Relaxed structures: I4/mcm AgAuF4(100) on Cmc21 SrBi2Ta2O9(100)

1 cell of AgAuF4(100) on 2 of SrBi2Ta2O9(100), with [010] along [010]; the film is strained by +2.2% and −1.6% in the plane and +0.4% along its normal. The learned potential PET-MAD placed the film on the substrate, for up to three pairs of terminations. DFT then relaxed up to 6 Å on each side of the interface, with the rest of the substrate held and the rest of the film rigid, and the same atoms of each slab alone.

The strained slab of I4/mcm AgAuF4(100) alone (16 Ag, 16 Au and 64 F atoms), relaxed in r2SCAN+rVV10:
96
Lattice="0 5.5331 0 -11.036 0 0 0 0 35.84" pbc="T T F"
F -4.007 0.132 7.065
F -1.279 0.131 7.071
F -9.529 3.196 7.074
F -6.801 3.213 7.065
Au -2.645 4.611 7.95
Au -8.169 4.258 7.951
Ag -10.926 1.667 8.085
Ag -5.407 1.67 8.071
F -4.021 3.543 8.843
F -6.798 5.334 8.844
F -1.274 3.548 8.855
F -9.545 5.315 8.857
F -4.04 0.732 9.882
F -1.249 0.749 9.9
F -9.572 2.582 9.902
F -6.78 2.604 9.884
Ag -10.927 4.434 10.797
Ag -5.411 4.435 10.768
Au -8.162 1.638 10.865
Au -2.657 1.698 10.862
F -9.546 0.664 11.837
F -6.746 0.713 11.833
F -4.072 2.625 11.831
F -1.272 2.671 11.834
F -6.803 3.57 12.612
F -4.016 5.301 12.609
F -9.558 3.451 12.693
F -1.265 5.415 12.695
Ag -10.931 1.669 13.672
Ag -5.411 1.67 13.697
Au -8.175 4.431 13.687
Au -2.647 4.432 13.682
F -4.033 3.456 14.677
F -6.779 5.41 14.666
F -1.272 3.571 14.754
F -9.546 5.297 14.76
F -1.285 0.803 15.436
F -9.534 2.535 15.432
F -4.04 0.685 15.517
F -6.783 2.648 15.518
Au -8.165 1.665 16.506
Au -2.657 1.664 16.51
Ag -10.929 4.437 16.521
Ag -5.413 4.436 16.495
F -9.551 0.689 17.501
F -1.261 2.643 17.489
F -6.79 0.804 17.578
F -4.028 2.53 17.584
F -9.558 3.451 18.34
F -6.803 3.57 18.26
F -4.016 5.301 18.256
F -1.265 5.415 18.342
Ag -10.931 1.669 19.319
Ag -5.411 1.67 19.345
Au -8.175 4.431 19.334
Au -2.647 4.432 19.33
F -4.033 3.456 20.325
F -6.779 5.41 20.313
F -1.272 3.571 20.401
F -9.546 5.297 20.408
F -1.285 0.803 21.083
F -9.534 2.535 21.08
F -4.04 0.685 21.164
F -6.783 2.648 21.166
Ag -5.413 4.436 22.143
Au -8.165 1.665 22.154
Au -2.657 1.664 22.158
Ag -10.929 4.437 22.169
F -9.551 0.689 23.148
F -1.261 2.643 23.137
F -6.79 0.804 23.225
F -4.028 2.53 23.231
F -9.542 3.436 24.016
F -6.748 3.481 24.026
F -4.064 5.39 24.029
F -1.271 5.43 24.02
Au -8.161 4.402 25.001
Au -2.654 4.463 25.001
Ag -10.926 1.666 25.059
Ag -5.411 1.668 25.092
F -4.036 3.507 25.99
F -1.242 3.519 25.964
F -9.569 5.346 25.967
F -6.779 5.363 25.986
F -4.018 0.767 27.032
F -1.274 0.769 27.016
F -9.536 2.56 27.015
F -6.795 2.57 27.031
Ag -10.928 4.434 27.815
Ag -5.406 4.431 27.838
Au -8.166 1.501 27.927
Au -2.641 1.829 27.93
F -9.537 0.464 28.815
F -6.789 0.477 28.822
F -4.005 2.867 28.826
F -1.264 2.857 28.817
